Relaxed structures from a DFT study of a stack of MoS2, WS2 and MoS2 (bottom to top) in AbA BcB CbC stacking; sites lettered from the bottom, anions in capitals, strained to a common lattice

They can include metastable forms, forms that only their symmetry keeps from distorting, and reference structures, such as a clean host or a free molecule. Many lattices were held, and may come from another functional.

A free-standing sheet (2 Mo, 6 S and 1 W atoms), relaxed in r2SCAN+rVV10:
9
Lattice="2.747 -1.586 0 2.747 1.586 0 0 0 30" pbc="T T F"
S 0 0 7.199
Mo 1.831 0 8.757
S 0 0 10.315
S 1.831 0 13.431
W 3.663 0 14.996
S 1.831 0 16.562
S 3.663 0 19.688
Mo 1.831 0 21.247
S 3.663 0 22.805

A free-standing sheet (2 Mo, 6 S and 1 W atoms), relaxed in rev-vdW-DF2:
9
Lattice="2.7415 -1.5828 0 2.7415 1.5828 0 0 0 30" pbc="T T F"
S 0 0 7.235
Mo 1.828 0 8.805
S 0 0 10.376
S 1.828 0 13.415
W 3.655 0 14.995
S 1.828 0 16.577
S 3.655 0 19.628
Mo 1.828 0 21.2
S 3.655 0 22.77

A free-standing sheet (2 Mo, 6 S and 1 W atoms), relaxed in optB86b-vdW:
9
Lattice="2.7398 -1.5818 0 2.7398 1.5818 0 0 0 30" pbc="T T F"
S 0 0 7.216
Mo 1.827 0 8.786
S 0 0 10.358
S 1.827 0 13.415
W 3.653 0 14.996
S 1.827 0 16.579
S 3.653 0 19.644
Mo 1.827 0 21.217
S 3.653 0 22.787

A free-standing sheet (2 Mo, 6 S and 1 W atoms), relaxed in LDA:
9
Lattice="2.7055 -1.562 0 2.7055 1.562 0 0 0 30" pbc="T T F"
S 0 0 7.393
Mo 1.804 0 8.948
S 0 0 10.506
S 1.804 0 13.427
W 3.607 0 14.994
S 1.804 0 16.564
S 3.607 0 19.499
Mo 1.804 0 21.057
S 3.607 0 22.612
